Relaxed crystal structures

BiNbSe4 (P63/mmc), relaxed in r2SCAN+rVV10:
{"group": "P6_3/mmc", "cell": {"a": 3.677, "c": 26.022}, "sites": [["Bi", "2a", 0, 0, 0], ["Nb", "2c", "1/3", "2/3", 0.25], ["Se", "4e", 0, 0, 0.1882], ["Se", "4f", "1/3", "2/3", 0.0711]]}

BiNbSe4 (P2/c), relaxed in r2SCAN+rVV10:
{"group": "P2/c", "cell": {"a": 6.036, "b": 8.014, "c": 6.66, "beta": 88.83}, "sites": [["Nb", "2e", 0, 0.1494, 0.25], ["Bi", "2e", 0, 0.6466, 0.25], ["Se", "4g", 0.2469, 0.0996, 0.5617], ["Se", "4g", 0.2679, 0.6483, 0.6041]]}

BiNbSe4 (P3), relaxed in r2SCAN+rVV10:
{"group": "P3", "cell": {"a": 7.032, "c": 43.79}, "sites": [["Se", "1a", 0, 0, 0], ["Se", "3d", 0.4988, 0.0012, -0.0005], ["Nb", "1b", "1/3", "2/3", 0.0373], ["Nb", "3d", 0.8328, 0.1654, 0.0375], ["Se", "1a", 0, 0, 0.0755], ["Se", "3d", 0.499, -0.0008, 0.075], ["Se", "1c", "2/3", "1/3", 0.1451], ["Se", "3d", 0.1659, 0.8326, 0.1451], ["Nb", "1b", "1/3", "2/3", 0.1827], ["Nb", "3d", 0.8342, 0.1677, 0.1827], ["Se", "1c", "2/3", "1/3", 0.2209], ["Se", "3d", 0.1645, 0.8312, 0.2206], ["Se", "3d", 0.3352, 0.0017, 0.2968], ["Bi", "3d", 0.6666, 0.0003, 0.3332], ["Se", "1a", 0, 0, 0.3783], ["Se", "1b", "1/3", "2/3", 0.3782], ["Se", "1c", "2/3", "1/3", 0.378], ["Bi", "3d", 0.333, -0.0003, 0.4231], ["Se", "3d", 0.6667, -0.0002, 0.4595], ["Se", "1a", 0, 0, 0.5248], ["Se", "1b", "1/3", "2/3", 0.5249], ["Se", "1c", "2/3", "1/3", 0.5249], ["Bi", "3d", 0.3331, 0, 0.5613], ["Se", "3d", 0.6652, 0.0001, 0.6062], ["Bi", "1a", 0, 0, 0.6508], ["Bi", "1b", "1/3", "2/3", 0.6514], ["Bi", "1c", "2/3", "1/3", 0.6514], ["Se", "3d", 0.3302, -0.0001, 0.6876], ["Se", "1a", 0, 0, 0.7628], ["Se", "3d", 0.5032, 0.0009, 0.7636], ["Nb", "1c", "2/3", "1/3", 0.8015], ["Nb", "3d", 0.1681, 0.8357, 0.8011], ["Se", "1a", 0, 0, 0.8385], ["Se", "3d", 0.5018, -0.0015, 0.8391], ["Se", "3d", 0.341, 0.1189, 0.9075], ["Se", "3d", 0.222, 0.341, 0.9309]]}

BiNbSe4 (P2/c), relaxed in r2SCAN+rVV10:
{"group": "P2/c", "cell": {"a": 15.24, "b": 15.316, "c": 6.231, "beta": 100.42}, "sites": [["Bi", "2e", 0, 0.1012, 0.25], ["Bi", "4g", 0.1961, 0.0941, 0.7457], ["Bi", "4g", 0.4026, 0.0984, 0.2854], ["Nb", "2e", 0, 0.4013, 0.25], ["Nb", "4g", 0.2023, 0.3983, 0.0487], ["Nb", "4g", 0.3945, 0.3995, 0.856], ["Se", "2e", 0, 0.9237, 0.25], ["Se", "2f", 0.5, 0.474, 0.25], ["Se", "4g", 0.0545, 0.3002, 0.9578], ["Se", "4g", 0.1006, 0.4712, 0.6496], ["Se", "4g", 0.1451, 0.3006, 0.3469], ["Se", "4g", 0.1911, 0.0858, 0.221], ["Se", "4g", 0.2508, 0.2994, 0.7459], ["Se", "4g", 0.2992, 0.4693, 0.4515], ["Se", "4g", 0.3479, 0.3005, 0.1546], ["Se", "4g", 0.3859, 0.0836, 0.8229], ["Se", "4g", 0.456, 0.3013, 0.5616]]}

BiNbSe4 (P2/c), relaxed in r2SCAN+rVV10:
{"group": "P2/c", "cell": {"a": 6.104, "b": 8.077, "c": 6.601, "beta": 91.16}, "sites": [["Nb", "2e", 0, 0.1723, 0.25], ["Bi", "2f", 0.5, 0.6873, 0.25], ["Se", "4g", 0.2284, 0.079, 0.5603], ["Se", "4g", 0.2411, 0.3776, 0.1059]]}

BiNbSe4 (P3), relaxed in r2SCAN+rVV10:
{"group": "P3", "cell": {"a": 7.026, "c": 44.593}, "sites": [["Se", "1a", 0, 0, 0], ["Se", "3d", 0.4997, 0.0015, -0.0006], ["Nb", "1b", "1/3", "2/3", 0.0364], ["Nb", "3d", 0.8338, 0.1662, 0.0368], ["Se", "1a", 0, 0, 0.0745], ["Se", "3d", 0.501, -0.001, 0.0736], ["Se", "3d", 0.3316, -0.0002, 0.1486], ["Bi", "3d", 0.667, -0.0004, 0.1844], ["Se", "1a", 0, 0, 0.2283], ["Se", "1b", "1/3", "2/3", 0.2286], ["Se", "1c", "2/3", "1/3", 0.2288], ["Bi", "3d", 0.334, 0.0004, 0.2728], ["Se", "3d", 0.6664, 0.0017, 0.3086], ["Se", "1c", "2/3", "1/3", 0.3832], ["Se", "3d", 0.168, 0.8348, 0.3835], ["Nb", "1b", "1/3", "2/3", 0.4206], ["Nb", "3d", 0.8331, 0.167, 0.4206], ["Se", "1c", "2/3", "1/3", 0.458], ["Se", "3d", 0.1652, 0.8319, 0.4577], ["Se", "3d", 0.3353, 0.0017, 0.5326], ["Bi", "3d", 0.6663, 0.0004, 0.5684], ["Se", "1a", 0, 0, 0.6129], ["Se", "1b", "1/3", "2/3", 0.6126], ["Se", "1c", "2/3", "1/3", 0.6123], ["Bi", "3d", 0.3326, -0.0003, 0.6568], ["Se", "3d", 0.6682, -0.0002, 0.6926], ["Se", "1a", 0, 0, 0.7667], ["Se", "3d", 0.499, 0.001, 0.7675], ["Nb", "1c", "2/3", "1/3", 0.8048], ["Nb", "3d", 0.1662, 0.8338, 0.8044], ["Se", "1a", 0, 0, 0.8412], ["Se", "3d", 0.5003, -0.0015, 0.8417], ["Se", "3d", 0.3411, 0.119, 0.9091], ["Se", "3d", 0.2221, 0.3411, 0.9321]]}

BiNbSe4 (P-1), relaxed in r2SCAN+rVV10:
{"group": "P-1", "cell": {"a": 6.064, "b": 7.987, "c": 6.667, "alpha": 90.47, "beta": 88.37, "gamma": 89.62}, "sites": [["Nb", "2i", 0.0289, 0.1443, 0.2548], ["Bi", "2i", 0.0084, 0.6407, 0.2562], ["Se", "2i", 0.2515, 0.0992, 0.5649], ["Se", "2i", 0.2411, 0.8975, 0.0588], ["Se", "2i", 0.2602, 0.6525, 0.6076], ["Se", "2i", 0.2735, 0.352, 0.0983]]}

BiTaSe4 (P-1), relaxed in r2SCAN+rVV10:
{"group": "P-1", "cell": {"a": 6.1, "b": 7.984, "c": 6.637, "alpha": 90.14, "beta": 88.21, "gamma": 89.95}, "sites": [["Ta", "2i", 0.0069, 0.141, 0.251], ["Bi", "2i", 0.0019, 0.6383, 0.2516], ["Se", "2i", 0.2454, 0.1001, 0.5621], ["Se", "2i", 0.243, 0.8989, 0.0605], ["Se", "2i", 0.2635, 0.6527, 0.6039], ["Se", "2i", 0.2666, 0.3486, 0.1022]]}

BiNbSe4 (P21/c), relaxed in r2SCAN+rVV10:
{"group": "P2_1/c", "cell": {"a": 6.083, "b": 15.928, "c": 13.319, "beta": 91.17}, "sites": [["Bi", "4e", 0.0133, 0.2444, 0.2427], ["Bi", "4e", 0.0135, 0.1205, 0.4952], ["Nb", "4e", 0.0424, 0.6294, 0.5022], ["Nb", "4e", 0.0407, 0.5153, 0.7404], ["Se", "4e", 0.2353, 0.1156, 0.8421], ["Se", "4e", 0.2446, 0.0026, 0.6105], ["Se", "4e", 0.248, 0.003, 0.0784], ["Se", "4e", 0.2462, 0.6086, 0.3432], ["Se", "4e", 0.2553, 0.2304, 0.0665], ["Se", "4e", 0.2678, 0.1125, 0.3215], ["Se", "4e", 0.2768, 0.7357, 0.5773], ["Se", "4e", 0.2816, 0.6149, 0.8257]]}
